Relaxed point defects in ScSiS3 (P-31m)

Each is one defect in a periodic cell, named by the atoms that it adds and removes. Nearby atoms may have rearranged, and its site needn't be the most stable one. Unless it was free, the lattice is the bulk crystal's, which may come from another functional.

One Sc vacancy (S36Sc11Si12, charge -3), relaxed in r2SCAN+rVV10:
59
Lattice="9.3056 5.3726 0 0 10.7451 0 0 0 12.8211" pbc="T T T"
Sc 6.199 3.581 0.006
Sc 0.014 6.945 -0.001
Si 3.121 5.326 1.107
Si 9.254 5.396 1.114
Si 6.247 10.788 1.109
S 8.297 14.262 1.545
S 5.225 5.427 1.553
S 2.088 7.154 1.611
S 5.181 8.976 1.599
S 2.053 10.742 1.605
S 5.097 12.555 1.555
S 2.162 3.602 1.756
S 8.243 7.082 1.778
S 8.214 10.823 1.769
S 1.04 1.797 4.821
S 4.151 3.563 4.807
S 1.021 5.368 4.8
S 7.215 5.359 4.814
S 4.141 7.157 4.801
S 1.026 8.945 4.775
S 7.24 8.939 4.795
S 4.133 10.746 4.779
S 7.239 12.554 4.836
Si 3.099 5.359 5.297
Si 9.298 5.369 5.296
Si 6.206 10.74 5.297
Sc 6.189 3.587 6.436
Sc 0.014 7.161 6.408
Sc 6.216 7.159 6.407
Sc 3.088 8.96 6.381
Sc 9.292 8.96 6.408
Sc 3.117 12.531 6.407
Si 0.007 0.013 7.518
Si 3.099 5.384 7.519
Si 6.206 10.748 7.519
S 2.065 3.576 7.994
S 5.173 5.387 8.036
S 2.067 7.191 8.008
S 8.267 7.18 8.02
S 5.152 8.946 7.981
S 2.089 10.745 8.002
S 8.284 10.753 8.015
S 5.165 12.54 8.041
S 8.278 14.327 8.014
S 1.092 5.438 11.04
S 7.149 8.966 11.044
S 1.07 1.695 11.053
S 4.135 3.601 11.203
S 7.257 5.363 11.205
S 7.228 12.517 11.214
S 4.207 7.177 11.267
S 1.014 8.879 11.26
S 4.088 10.799 11.259
Si 3.06 5.409 11.699
Si 6.194 10.687 11.702
Si 0.051 10.754 11.706
Sc 2.924 1.9 12.815
Sc 6.401 7.266 12.816
Sc 3.099 8.96 12.806

One Sc vacancy (S36Sc11Si12, charge -1, atomic moments summing to 1.2 μB), relaxed in r2SCAN+rVV10:
59
Lattice="9.3056 5.3726 0 0 10.7451 0 0 0 12.8211" pbc="T T T"
Si 3.126 5.337 1.153
Si 9.263 5.397 1.159
Si 6.24 10.79 1.158
S 5.22 5.427 1.545
S 5.105 12.553 1.543
S 8.303 14.273 1.535
S 2.093 7.154 1.602
S 5.189 8.987 1.595
S 2.048 10.748 1.602
S 2.161 3.608 1.73
S 8.255 7.102 1.734
S 8.221 10.813 1.719
S 1.038 1.792 4.815
S 4.149 3.563 4.802
S 1.021 5.367 4.798
S 7.216 5.355 4.807
S 4.142 7.156 4.796
S 1.026 8.94 4.77
S 7.239 8.94 4.79
S 4.129 10.744 4.778
S 7.236 12.55 4.825
Si 3.1 5.359 5.299
Si 6.202 10.74 5.298
Si 9.298 16.108 5.297
Sc 6.189 3.585 6.435
Sc 0.011 7.158 6.408
Sc 6.216 7.158 6.407
Sc 3.087 8.957 6.381
Sc 9.292 8.957 6.408
Sc 3.113 12.53 6.409
Si 0.006 0.007 7.517
Si 3.101 5.383 7.519
Si 6.203 10.748 7.517
S 2.064 3.576 8
S 5.175 5.385 8.038
S 2.067 7.187 8.015
S 8.267 7.175 8.024
S 5.151 8.947 7.989
S 2.086 10.74 8.008
S 8.281 10.75 8.018
S 5.163 12.539 8.045
S 8.275 14.323 8.019
S 1.058 1.707 11.093
S 1.085 5.424 11.08
S 7.158 8.969 11.088
S 4.13 3.603 11.21
S 7.265 5.363 11.212
S 7.222 12.51 11.215
S 4.201 7.169 11.278
S 1.017 8.889 11.264
S 4.095 10.8 11.271
Si 3.065 5.403 11.656
Si 0.049 10.748 11.662
Si 6.189 10.697 11.651
Sc 2.937 1.894 12.818
Sc 6.2 3.584 12.815
Sc 0.016 6.973 12.816
Sc 6.381 7.254 12.817
Sc 3.1 8.962 12.818

One Sc vacancy (S36Sc11Si12, charge -2, atomic moments summing to 0.6 μB), loosely relaxed in r2SCAN+rVV10:
59
Lattice="9.3056 5.3726 0 0 10.7451 0 0 0 12.8211" pbc="T T T"
Sc 0.006 6.933 0.005
Sc 3.102 8.972 0.001
Si 3.111 5.333 1.133
Si 9.265 5.403 1.142
Si 6.254 10.784 1.11
S 5.214 5.448 1.52
S 5.105 12.553 1.549
S 8.312 14.268 1.509
S 2.089 7.159 1.607
S 5.181 8.975 1.596
S 2.051 10.756 1.61
S 2.15 3.603 1.73
S 8.248 7.095 1.755
S 8.222 10.825 1.767
S 1.042 1.793 4.828
S 4.148 3.562 4.806
S 1.021 5.364 4.801
S 7.215 5.35 4.817
S 4.143 7.157 4.804
S 1.024 8.941 4.768
S 7.236 8.937 4.793
S 4.131 10.74 4.779
S 7.238 12.555 4.842
Si 3.099 5.359 5.298
Si 6.205 10.74 5.297
Si 9.298 16.109 5.298
Sc 6.183 3.584 6.439
Sc 0.018 7.16 6.407
Sc 6.219 7.156 6.408
Sc 3.081 8.958 6.378
Sc 9.285 8.959 6.407
Sc 3.124 12.527 6.409
Si 0.006 0.008 7.518
Si 3.101 5.382 7.518
Si 6.204 10.747 7.518
S 2.064 3.573 7.988
S 5.174 5.388 8.038
S 2.07 7.188 8.012
S 8.269 7.176 8.021
S 5.147 8.945 7.973
S 2.087 10.743 8.002
S 8.284 10.755 8.012
S 5.166 12.538 8.047
S 8.274 14.323 8.012
S 7.153 8.965 11.042
S 1.059 1.717 11.092
S 1.09 5.435 11.052
S 4.126 3.597 11.198
S 7.256 5.361 11.212
S 7.233 12.522 11.217
S 4.209 7.164 11.303
S 0.994 8.884 11.289
S 4.093 10.797 11.269
Si 3.06 5.398 11.675
Si 6.202 10.688 11.7
Si 0.043 10.762 11.677
Sc 2.957 1.885 12.817
Sc 6.188 3.572 12.813
Sc 6.406 7.286 12.805

One Si vacancy (S36Sc12Si11, charge -2), loosely relaxed in r2SCAN+rVV10:
59
Lattice="9.3056 5.3726 0 0 10.7451 0 0 0 12.8211" pbc="T T T"
Si 3.101 5.376 1.117
Si 6.205 10.751 1.107
S 8.363 7.019 1.345
S 1.901 10.757 1.343
S 8.337 14.448 1.33
S 2.066 3.587 1.63
S 5.164 5.38 1.648
S 5.167 8.957 1.609
S 8.271 10.751 1.638
S 5.171 12.539 1.645
S 2.072 7.163 1.653
S 1.039 1.795 4.813
S 4.136 3.568 4.798
S 1.023 5.363 4.806
S 7.227 5.361 4.788
S 4.141 7.168 4.832
S 1.032 8.94 4.779
S 7.239 8.937 4.782
S 4.121 10.734 4.79
S 7.245 12.544 4.816
Si 3.1 5.365 5.31
Si 6.201 10.738 5.289
Si 9.303 16.109 5.296
Sc 6.191 3.591 6.411
Sc 0.019 7.165 6.409
Sc 6.233 7.153 6.41
Sc 3.073 8.965 6.41
Sc 9.286 8.953 6.41
Sc 3.115 12.527 6.409
Si 0.002 0.008 7.524
Si 3.105 5.38 7.531
Si 6.206 10.753 7.509
S 2.061 3.574 8.003
S 5.185 5.383 8.029
S 2.066 7.181 8.037
S 8.273 7.177 8.041
S 5.165 8.95 7.988
S 2.078 10.756 8.032
S 8.282 10.754 8.013
S 5.169 12.55 8.022
S 8.267 14.322 8.006
S 4.131 3.575 11.174
S 1.031 5.365 11.181
S 4.133 7.158 11.208
S 7.227 8.951 11.163
S 4.137 10.734 11.169
S 7.233 12.526 11.183
S 0.964 1.668 11.495
S 7.399 5.362 11.477
S 0.941 9.094 11.47
Si 3.097 5.363 11.71
Si 6.2 10.739 11.7
Si -0.001 -0.001 12.82
Sc 6.219 3.605 12.819
Sc 6.255 7.135 12.818
Sc 0.015 7.197 12.819
Sc 9.282 8.922 12.818
Sc 3.043 8.979 12.819
Sc 3.087 12.508 12.82

One S vacancy (S35Sc12Si12, charge +2), loosely relaxed in r2SCAN+rVV10:
59
Lattice="9.3056 5.3726 0 0 10.7451 0 0 0 12.8211" pbc="T T T"
Sc 9.264 8.997 0.002
Sc 6.172 14.264 0.136
Sc 6.209 7.231 0.151
Si 8.644 5.368 0.919
Si 3.089 5.377 1.089
Si 6.133 10.756 1.107
S 2.056 3.539 1.519
S 2.055 7.207 1.56
S 5.016 8.991 1.602
S 8.23 10.756 1.617
S 4.999 12.5 1.625
S 5.146 5.386 1.655
S 8.21 7.226 1.742
S 8.197 14.247 1.712
S 1.05 1.791 4.804
S 4.142 3.569 4.781
S 1.03 5.364 4.784
S 7.234 5.364 4.792
S 4.147 7.169 4.813
S 1.044 8.944 4.773
S 7.243 8.942 4.777
S 4.129 10.734 4.784
S 7.248 12.539 4.81
Si 3.106 5.366 5.304
Si 0.006 10.738 5.306
Si 6.205 10.738 5.303
Sc 6.192 3.585 6.415
Sc 0.026 7.16 6.416
Sc 6.23 7.162 6.415
Sc 3.092 8.96 6.416
Sc 9.294 8.959 6.415
Sc 3.131 12.531 6.414
Si 0.006 0.008 7.525
Si 3.115 5.38 7.524
Si 6.217 10.753 7.523
S 2.073 3.579 8.02
S 5.193 5.384 8.041
S 5.174 8.953 8.021
S 2.084 10.756 8.04
S 8.292 10.755 8.043
S 8.271 14.327 8.032
S 2.077 7.176 8.052
S 8.278 7.175 8.062
S 5.179 12.548 8.05
S 4.264 3.636 11.104
S 4.246 7.115 11.148
S 1.098 8.886 11.127
S 1.095 1.833 11.17
S 1.027 5.352 11.188
S 7.219 8.918 11.227
S 4.101 10.728 11.179
S 7.225 12.557 11.251
S 7.454 5.355 11.626
Si 3.119 5.367 11.682
Si 6.198 10.735 11.711
Si 0.382 10.721 11.771
Sc 3.223 1.967 12.569
Sc 3.189 8.784 12.616
Sc 9.304 12.484 12.809

One S vacancy (S35Sc12Si12, charge +1, atomic moments summing to 0.6 μB), loosely relaxed in r2SCAN+rVV10:
59
Lattice="9.3056 5.3726 0 0 10.7451 0 0 0 12.8211" pbc="T T T"
Sc 9.252 8.993 0.002
Sc 6.196 7.216 0.14
Sc 6.17 14.278 0.114
Si 8.626 5.371 0.895
Si 3.09 5.378 1.105
Si 6.133 10.757 1.11
S 2.05 3.543 1.529
S 2.057 7.206 1.575
S 5.025 8.986 1.61
S 8.231 10.755 1.615
S 5.013 12.514 1.629
S 5.142 5.378 1.661
S 8.215 7.224 1.743
S 8.198 14.25 1.707
S 1.05 1.791 4.811
S 4.142 3.566 4.787
S 1.031 5.363 4.791
S 7.232 5.364 4.801
S 4.148 7.171 4.821
S 1.044 8.946 4.781
S 7.246 8.941 4.788
S 4.128 10.737 4.796
S 7.249 12.539 4.822
Si 3.108 5.365 5.301
Si 0.005 10.739 5.306
Si 6.205 10.737 5.304
Sc 6.189 3.587 6.413
Sc 0.03 7.159 6.414
Sc 6.229 7.161 6.414
Sc 3.093 8.96 6.417
Sc 9.297 8.958 6.414
Sc 3.13 12.533 6.415
Si 0.009 0.009 7.524
Si 3.115 5.38 7.52
Si 6.216 10.753 7.523
S 2.073 3.578 8.01
S 5.194 5.384 8.028
S 2.079 7.177 8.04
S 5.174 8.952 8.011
S 2.086 10.756 8.033
S 8.293 10.754 8.031
S 5.179 12.549 8.04
S 8.272 14.327 8.019
S 8.278 7.175 8.053
S 4.243 3.633 11.095
S 4.236 7.109 11.127
S 1.097 8.877 11.132
S 1.105 1.843 11.179
S 1.031 5.35 11.173
S 7.216 8.917 11.227
S 4.094 10.728 11.199
S 7.229 12.558 11.244
S 7.469 5.357 11.619
Si 3.113 5.37 11.693
Si 6.197 10.736 11.708
Si 0.396 10.722 11.762
Sc 3.224 1.965 12.601
Sc 3.192 8.777 12.631
Sc 0 7.116 12.812

One interstitial Sc atom (S36Sc13Si12, charge +3), relaxed in r2SCAN+rVV10:
61
Lattice="9.3056 5.3726 0 0 10.7451 0 0 0 12.8211" pbc="T T T"
Sc 0.011 7.152 0.002
Si 3.177 5.425 1.09
Si 9.23 5.413 1.091
Si 6.212 10.662 1.093
S 2.122 3.551 1.533
S 2.07 10.8 1.55
S 5.116 12.507 1.549
S 5.223 5.358 1.629
S 2.079 7.172 1.619
S 8.26 7.214 1.636
S 5.135 8.917 1.617
S 8.274 10.732 1.619
S 8.262 14.332 1.599
Sc 3.092 1.791 3.182
S 0.984 5.355 4.727
S 7.235 5.358 4.745
S 1.072 8.915 4.723
S 7.247 8.956 4.739
S 7.252 12.582 4.743
S 1.084 1.76 4.826
S 4.088 3.549 4.807
S 4.126 7.166 4.76
S 4.131 10.805 4.817
Si 3.029 5.414 5.268
Si 6.278 10.777 5.267
Si 9.298 16.025 5.268
Sc 0.014 7.163 6.37
Sc 6.216 7.161 6.361
Sc 3.074 8.91 6.423
Sc 9.267 9.001 6.42
Sc 6.246 14.338 6.416
Sc 3.113 12.534 6.68
Si 3.11 5.384 7.494
Si 9.304 5.386 7.494
Si 6.208 10.752 7.494
S 5.185 5.376 7.979
S 2.056 7.175 8.012
S 8.271 7.183 7.984
S 5.164 8.954 7.963
S 8.287 10.764 8.005
S 8.277 14.321 7.989
S 2.033 3.621 8.054
S 2.061 10.704 8.067
S 5.223 12.563 8.073
S 0.987 1.795 11.127
S 4.173 3.604 11.106
S 4.143 10.681 11.111
S 1.02 5.357 11.201
S 7.225 5.372 11.174
S 4.147 7.157 11.189
S 1.04 8.933 11.197
S 7.234 8.927 11.171
S 7.24 12.534 11.217
Si 3.095 5.362 11.685
Si 6.205 10.732 11.688
Si 9.304 16.099 11.685
Sc 3.115 12.529 12.5
Sc 6.226 3.618 12.756
Sc 6.213 7.155 12.809
Sc 3.112 8.906 12.762
Sc 9.246 8.957 12.759

One interstitial Si atom (S36Sc12Si13, charge +2), relaxed in r2SCAN+rVV10:
61
Lattice="9.3056 5.3726 0 0 10.7451 0 0 0 12.8211" pbc="T T T"
Si 3.154 5.402 1.085
Si 9.258 5.402 1.083
Si 6.208 10.694 1.081
S 2.109 3.539 1.508
S 2.081 10.801 1.531
S 5.123 12.525 1.526
S 5.208 5.366 1.62
S 2.077 7.168 1.615
S 8.267 7.199 1.627
S 5.144 8.93 1.597
S 8.274 10.743 1.61
S 8.263 14.327 1.582
Si 3.089 1.795 3.197
S 0.998 5.357 4.745
S 1.059 8.918 4.744
S 7.235 8.956 4.744
S 4.09 3.54 4.837
S 7.234 5.359 4.765
S 4.133 7.166 4.783
S 4.115 10.794 4.848
S 7.245 12.571 4.771
S 1.096 1.765 4.862
Si 3.049 5.399 5.286
Si 6.249 10.77 5.284
Si 9.304 16.046 5.286
Sc 6.227 3.596 6.428
Sc 0.014 7.158 6.391
Sc 6.223 7.165 6.375
Sc 3.074 8.92 6.43
Sc 9.264 8.995 6.409
Sc 3.128 12.528 6.673
Si 3.107 5.387 7.512
Si 9.304 5.382 7.512
Si 6.211 10.751 7.51
S 5.185 5.387 7.999
S 2.057 7.179 8.031
S 8.274 7.185 8.001
S 5.169 8.951 7.98
S 8.291 10.757 8.014
S 8.273 14.319 8.002
S 2.032 3.618 8.053
S 2.061 10.709 8.082
S 5.228 12.56 8.095
S 0.99 1.796 11.138
S 4.165 3.603 11.103
S 4.145 10.68 11.109
S 1.018 5.36 11.19
S 7.225 5.367 11.166
S 4.147 7.16 11.196
S 1.039 8.93 11.183
S 7.233 8.926 11.158
S 7.247 12.538 11.209
Si 3.093 5.364 11.68
Si 6.209 10.733 11.676
Si 9.302 16.097 11.679
Sc 3.125 12.524 12.526
Sc 6.212 3.615 12.761
Sc 0.018 7.154 12.814
Sc 6.221 7.152 12.801
Sc 3.101 8.917 12.771
Sc 9.244 8.961 12.768

One interstitial Si atom (S36Sc12Si13, charge +4), loosely relaxed in r2SCAN+rVV10:
61
Lattice="9.3056 5.3726 0 0 10.7451 0 0 0 12.8211" pbc="T T T"
Sc 3.071 1.897 0.097
Sc 6.167 3.601 0.068
Sc 6.274 7.147 0.113
Sc 9.268 8.971 0.052
Sc 9.21 12.476 0.136
Si 3.057 8.957 0.353
Si 3.122 5.455 1.185
Si 0.009 10.695 1.195
Si 6.093 10.775 1.179
S 4.981 8.944 1.636
S 2.151 10.635 1.646
S 2.023 3.685 1.686
S 5.184 5.413 1.689
S 8.332 7.157 1.708
S 2.094 7.331 1.666
S 8.173 10.691 1.707
S 5.107 12.585 1.693
S 8.24 14.306 1.683
S 4.162 7.165 4.811
S 0.968 8.97 4.792
S 4.134 10.831 4.796
S 1.034 1.826 4.887
S 4.145 3.614 4.866
S 1.013 5.419 4.871
S 7.211 5.392 4.871
S 7.22 8.979 4.871
S 7.215 12.592 4.883
Si 3.084 5.404 5.375
Si 9.291 5.409 5.377
Si 6.195 10.778 5.376
Sc 3.083 9.001 6.169
Sc 3.123 1.878 6.442
Sc 6.235 7.158 6.446
Sc 9.247 12.568 6.446
Sc 6.183 3.626 6.522
Sc 9.284 8.999 6.491
Si 3.165 5.365 7.603
Si 9.214 5.384 7.605
Si 6.207 10.889 7.603
S 5.118 9.026 8.047
S 2.062 3.617 8.107
S 2.097 7.23 8.066
S 8.253 7.21 8.128
S 2.059 10.732 8.06
S 8.27 10.798 8.121
S 8.256 14.322 8.146
S 5.205 5.441 8.159
S 5.116 12.614 8.163
Sc 3.103 8.986 9.616
S 7.214 8.906 11.245
S 1.056 1.837 11.261
S 4.109 3.647 11.263
S 0.944 5.411 11.252
S 7.265 5.36 11.27
S 7.179 12.526 11.286
S 4.012 7.32 11.449
S 4.045 10.636 11.405
S 1.199 8.974 11.454
Si 0.023 0.072 11.791
Si 2.99 5.388 11.785
Si 6.211 10.692 11.778

One interstitial Si atom (S36Sc12Si13, charge -2), loosely relaxed in r2SCAN+rVV10:
61
Lattice="9.3056 5.3726 0 0 10.7451 0 0 0 12.8211" pbc="T T T"
Sc 9.264 12.612 0.02
Si 3.069 5.406 1.046
Si 6.151 10.789 1.033
S 2.299 10.769 1.203
Si 9.174 5.573 1.384
S 2.043 3.585 1.505
S 8.059 7.448 1.48
S 5.122 8.98 1.521
S 5.129 12.586 1.542
S 5.131 5.43 1.581
S 2.053 7.212 1.566
S 8.222 10.812 1.572
S 8.165 14.363 1.582
Si 1.27 11.425 3.261
S 4.141 3.515 4.85
S 7.193 5.239 4.813
S 4.156 7.077 4.845
S 7.248 8.902 4.839
S 1.015 5.307 4.889
S 1.106 8.548 4.929
S 4.095 10.695 4.88
S 7.238 12.455 4.85
Si 0.065 10.465 5.04
S 1.093 2.011 5.172
Si 3.092 5.297 5.373
Si 6.188 10.678 5.361
Sc 6.251 7.065 6.391
Sc 6.206 14.27 6.43
Sc 3.102 8.853 6.478
Sc 9.275 8.987 6.585
Sc 9.299 12.417 6.551
Sc 3.129 12.543 6.565
Si 0.051 10.695 7.312
Si 3.127 5.332 7.598
Si 6.195 10.69 7.584
S 8.279 7.044 7.986
S 5.194 8.858 8.037
S 2.069 10.669 8.016
S 8.296 14.312 7.973
S 5.213 5.325 8.062
S 2.084 7.11 8.144
S 5.201 12.503 8.11
S 2.079 3.57 8.175
S 8.234 10.709 8.201
S 4.149 10.761 11.02
S 4.147 3.652 11.097
S 4.119 7.174 11.064
S 7.211 8.994 11.1
S 0.961 1.834 11.195
S 0.984 5.462 11.17
S 7.225 12.598 11.179
S 7.241 5.402 11.252
S 0.934 9.024 11.253
Si 3.071 5.409 11.642
Si 6.185 10.786 11.629
Si 9.286 5.447 11.92
Sc 3.141 1.817 12.611
Sc 3.114 8.951 12.649
Sc 6.15 7.216 12.713
Sc 9.253 9.035 12.737
Sc 6.161 3.633 12.805

One interstitial Si atom (S36Sc12Si13, charge +3, atomic moments summing to 0.6 μB), loosely relaxed in r2SCAN+rVV10:
61
Lattice="9.3056 5.3726 0 0 10.7451 0 0 0 12.8211" pbc="T T T"
Sc 6.212 7.186 0.043
Sc 3.089 1.847 0.052
Sc 6.178 3.615 0.052
Sc 9.279 8.989 0.057
Sc 9.273 12.55 0.061
Si 3.101 8.988 0.874
Si 3.152 5.43 1.16
Si 6.142 10.83 1.163
Si 9.276 16.084 1.161
S 2.053 3.663 1.666
S 5.205 5.436 1.686
S 8.295 7.17 1.678
S 8.219 10.757 1.68
S 5.107 12.601 1.697
S 8.248 14.307 1.683
S 2.073 7.24 1.822
S 5.118 8.987 1.83
S 2.08 10.745 1.822
S 4.118 3.596 4.847
S 7.208 5.389 4.842
S 4.147 7.158 4.822
S 0.964 8.961 4.792
S 4.126 10.807 4.804
S 1.022 1.822 4.884
S 0.996 5.399 4.868
S 7.218 8.962 4.862
S 7.219 12.568 4.864
Si 3.069 5.386 5.37
Si 9.28 5.401 5.371
Si 6.194 10.762 5.37
Sc 3.064 8.987 6.22
Sc 3.102 1.848 6.45
Sc 6.174 3.613 6.478
Sc 6.229 7.151 6.452
Sc 9.273 8.984 6.499
Sc 9.256 12.556 6.452
Si 3.152 5.365 7.596
Si 9.218 5.366 7.596
Si 6.181 10.853 7.595
S 2.054 3.611 8.102
S 5.203 5.414 8.125
S 2.104 7.226 8.076
S 8.255 7.189 8.13
S 5.09 9.011 8.055
S 2.049 10.709 8.077
S 8.247 10.785 8.114
S 5.114 12.606 8.128
S 8.231 14.308 8.111
Sc 3.082 8.982 9.788
S 4.153 7.152 11.216
S 7.225 8.95 11.243
S 0.971 8.967 11.215
S 4.128 10.809 11.229
S 1.043 1.835 11.265
S 4.11 3.598 11.275
S 0.986 5.415 11.255
S 7.219 5.414 11.275
S 7.23 12.557 11.289
Si 3.051 5.393 11.75
Si 9.302 5.426 11.75
Si 6.208 10.741 11.753

One interstitial S atom (S37Sc12Si12, charge +2), loosely relaxed in r2SCAN+rVV10:
61
Lattice="9.3056 5.3726 0 0 10.7451 0 0 0 12.8211" pbc="T T T"
Sc 6.27 3.725 0.086
S 1.662 10.84 0.624
Si 3.157 5.535 1.007
Si 6.195 10.887 1.031
S 2.115 3.708 1.424
S 2.136 7.35 1.502
S 5.096 9.102 1.472
S 8.291 10.912 1.532
S 5.101 12.654 1.547
S 5.212 5.543 1.583
S 8.17 7.453 1.597
S 8.318 14.512 1.747
Si 9.214 5.674 1.918
S 1.531 0.928 3.184
S 3.999 3.363 4.849
S 7.141 5.188 4.812
S 0.923 5.178 4.856
S 4.062 7.004 4.85
S 0.962 8.709 4.864
S 7.175 8.805 4.853
S 4.059 10.6 4.926
S 7.179 12.4 4.869
S 0.892 1.479 5.073
Si 3.009 5.199 5.343
Si 6.149 10.607 5.374
Si 9.126 15.728 5.497
Sc 6.138 7.023 6.446
Sc 6.085 14.176 6.448
Sc 3.033 8.792 6.485
Sc 9.247 12.371 6.51
Sc 9.16 8.914 6.556
Sc 3.125 12.378 6.622
Si 3.044 5.247 7.558
Si 6.146 10.606 7.591
Si 9.205 15.925 7.69
S 5.127 5.246 8.049
S 1.984 3.453 8.067
S 2.008 7.033 8.098
S 8.207 7.027 8.074
S 5.109 8.802 8.061
S 1.993 10.586 8.108
S 5.144 12.42 8.141
S 8.136 14.135 8.126
S 8.215 10.632 8.151
S 1.089 2.004 10.983
S 4.29 7.225 11.023
S 1.086 8.964 10.959
S 4.196 10.856 11.046
S 4.317 3.753 11.082
S 1.085 5.506 11.141
S 7.279 9.07 11.127
S 7.295 12.713 11.239
S 7.581 5.469 11.476
Si 3.187 5.492 11.609
Si 0.398 10.858 11.589
Si 6.258 10.88 11.639
Sc 3.228 2.02 12.524
Sc 3.199 8.953 12.494
Sc 0.022 3.752 12.712
Sc 0.081 7.284 12.773
Sc 6.253 7.304 12.757

One interstitial S atom (S37Sc12Si12, charge +4), relaxed in r2SCAN+rVV10:
61
Lattice="9.3056 5.3726 0 0 10.7451 0 0 0 12.8211" pbc="T T T"
Sc 6.233 3.63 0
Sc 0.012 7.173 0.045
Sc 6.218 7.168 0.043
Sc 3.127 8.912 0.016
Si 3.198 5.443 1.181
Si 9.217 5.451 1.172
Si 6.198 10.678 1.163
S 2.204 3.528 1.575
S 2.062 10.904 1.618
S 5.062 12.498 1.593
S 5.239 5.373 1.689
S 2.079 7.18 1.681
S 8.253 7.25 1.7
S 5.138 8.926 1.679
S 8.269 10.753 1.662
S 8.272 14.354 1.659
S 3.017 1.805 3.196
S 0.972 5.343 4.714
S 7.238 5.348 4.732
S 1.084 8.88 4.708
S 7.238 8.945 4.734
S 7.25 12.573 4.738
S 1.157 1.686 4.811
S 4.01 3.496 4.781
S 4.127 7.145 4.753
S 4.126 10.85 4.824
Si 3.016 5.394 5.237
Si 6.268 10.773 5.242
Si 9.304 15.98 5.221
Sc 0.01 7.151 6.364
Sc 6.214 7.151 6.365
Sc 3.081 8.893 6.417
Sc 9.261 9.004 6.404
Sc 6.248 14.328 6.397
Sc 3.127 12.519 6.701
Si 0.022 0.047 7.475
Si 3.127 5.343 7.485
Si 6.179 10.735 7.492
S 8.292 14.35 7.945
S 5.194 5.357 7.981
S 2.068 7.141 7.984
S 8.277 7.194 7.98
S 5.16 8.934 7.981
S 8.269 10.752 7.976
S 2.023 3.611 8.057
S 2.064 10.686 8.076
S 5.24 12.56 8.083
S 4.184 3.624 11.144
S 4.146 10.673 11.149
S 0.985 1.815 11.166
S 1.006 5.369 11.236
S 7.224 8.952 11.237
S 7.254 5.378 11.255
S 4.127 7.141 11.284
S 1.067 8.948 11.257
S 7.24 12.559 11.261
Si 3.066 5.337 11.742
Si 0.036 10.743 11.749
Si 6.196 10.766 11.742
Sc 3.13 12.537 12.519
Sc 9.235 8.975 12.808

One interstitial S atom (S37Sc12Si12, charge -2), loosely relaxed in r2SCAN+rVV10:
61
Lattice="9.3056 5.3726 0 0 10.7451 0 0 0 12.8211" pbc="T T T"
Si 3.102 5.367 1.012
S 2.315 10.719 1.041
Si 6.187 10.73 0.988
Si 9.294 5.375 1.291
S 8.135 7.267 1.357
S 5.156 8.922 1.448
S 2.081 3.553 1.484
S 5.171 5.375 1.53
S 2.097 7.183 1.514
S 8.255 10.729 1.535
S 5.162 12.526 1.507
S 8.203 14.245 1.509
S 0.803 0.47 3.211
S 4.118 3.574 4.895
S 7.116 5.335 4.875
S 0.992 5.369 4.945
S 4.111 7.148 4.887
S 7.259 8.966 4.903
S 4.097 10.766 4.916
S 7.227 12.522 4.898
S 1.018 8.745 5.039
Si 9.274 16.073 5.103
S 1.104 2.023 5.395
Si 3.068 5.356 5.42
Si 6.179 10.738 5.399
Sc 6.207 7.161 6.445
Sc 6.172 3.583 6.477
Sc 3.065 8.942 6.492
Sc 3.132 1.838 6.645
Sc 9.29 12.498 6.593
Sc 9.288 9.031 6.693
Si 9.303 5.406 7.39
Si 3.115 5.405 7.644
Si 6.189 10.758 7.619
S 8.254 14.376 8.009
S 5.203 5.395 8.092
S 8.227 7.125 8.075
S 5.162 8.939 8.072
S 2.03 10.72 8.069
S 2.071 7.188 8.167
S 8.222 10.787 8.247
S 5.21 12.57 8.173
S 2.101 3.65 8.257
S 4.157 7.105 11.005
S 4.199 10.74 10.962
S 4.193 3.606 11.051
S 1.024 5.379 11.136
S 7.254 8.939 11.07
S 7.268 12.543 11.149
S 0.988 1.761 11.16
S 7.261 5.32 11.193
S 0.972 8.925 11.157
Si 3.109 5.355 11.612
Si 6.225 10.734 11.585
Si 0.007 10.716 11.826
Sc 3.148 8.917 12.543
Sc 3.161 12.543 12.568
Sc 6.185 7.15 12.653
Sc 9.289 8.948 12.72
Sc 0.01 7.143 12.785
Sc 6.186 14.309 12.756

One interstitial S atom (S37Sc12Si12, charge -1, atomic moments summing to 0.7 μB), loosely relaxed in r2SCAN+rVV10:
61
Lattice="9.3056 5.3726 0 0 10.7451 0 0 0 12.8211" pbc="T T T"
Si 3.107 5.368 1.01
Si 6.19 10.737 0.992
S 2.272 10.679 1.132
Si 9.283 5.445 1.246
S 8.139 7.294 1.413
S 5.152 8.924 1.436
S 2.075 3.55 1.467
S 5.173 5.388 1.53
S 2.098 7.18 1.52
S 8.261 10.754 1.53
S 5.17 12.537 1.518
S 8.237 14.313 1.543
S 0.918 0.534 3.246
S 7.174 5.321 4.839
S 4.119 3.57 4.886
S 0.987 5.362 4.949
S 4.125 7.144 4.898
S 7.242 8.956 4.898
S 4.091 10.753 4.913
S 7.229 12.517 4.905
S 1.033 8.718 4.989
Si 0.007 10.638 5.151
S 1.044 2.011 5.298
Si 3.069 5.354 5.413
Si 6.175 10.736 5.398
Sc 6.223 7.141 6.45
Sc 6.178 3.58 6.471
Sc 3.068 8.936 6.507
Sc 3.129 1.826 6.603
Sc 9.29 12.497 6.596
Sc 9.243 9.04 6.673
Si 0.002 0.011 7.423
Si 3.109 5.389 7.635
Si 6.177 10.752 7.62
S 8.251 14.359 8.025
S 5.196 5.382 8.091
S 8.245 7.119 8.074
S 5.161 8.925 8.071
S 2.04 10.734 8.068
S 2.073 3.619 8.207
S 2.071 7.174 8.168
S 8.217 10.784 8.241
S 5.186 12.565 8.156
S 4.158 7.109 11.016
S 4.173 10.727 11
S 4.173 3.586 11.068
S 1.019 5.385 11.129
S 0.973 8.943 11.15
S 7.244 8.946 11.064
S 1.008 1.776 11.172
S 7.252 5.327 11.172
S 7.261 12.553 11.161
Si 3.105 5.353 11.608
Si 6.218 10.74 11.592
Si 9.301 16.107 11.793
Sc 3.131 8.889 12.556
Sc 3.164 12.532 12.609
Sc 6.2 7.153 12.652
Sc 9.276 8.969 12.706
Sc 6.188 3.585 12.764
Sc 0.02 7.166 12.783
